Relaxed surfaces of PtTe (R-3m)

Miller indices refer to the conventional cell with roughly a = 4.0 Å, c = 21.2 Å. A slab's termination, or an adsorbate's site, needn't be the most stable one. Unless it was free, the lattice is the bulk crystal's, which may come from another functional.

A (0001) slab (4 Pt and 4 Te atoms), relaxed in r2SCAN+D4:
8
Lattice="3.9358 0 0 -1.9679 3.4085 0 0 0 25.5621" pbc="T T F"
Te 0 0 7.145
Pt 1.968 1.136 8.398
Pt 0 2.272 9.901
Te 0 0 11.176
Te 0 2.272 14.386
Pt 0 0 15.661
Pt 1.968 1.136 17.164
Te 0 2.272 18.417
